Relaxed crystal structures

URhB (P63/mmc), relaxed in PBE:
{"group": "P6_3/mmc", "cell": {"a": 3.943, "c": 6.798}, "sites": [["U", "2a", 0, 0, 0], ["Rh", "2c", "1/3", "2/3", 0.25], ["B", "2d", "1/3", "2/3", 0.75]]}
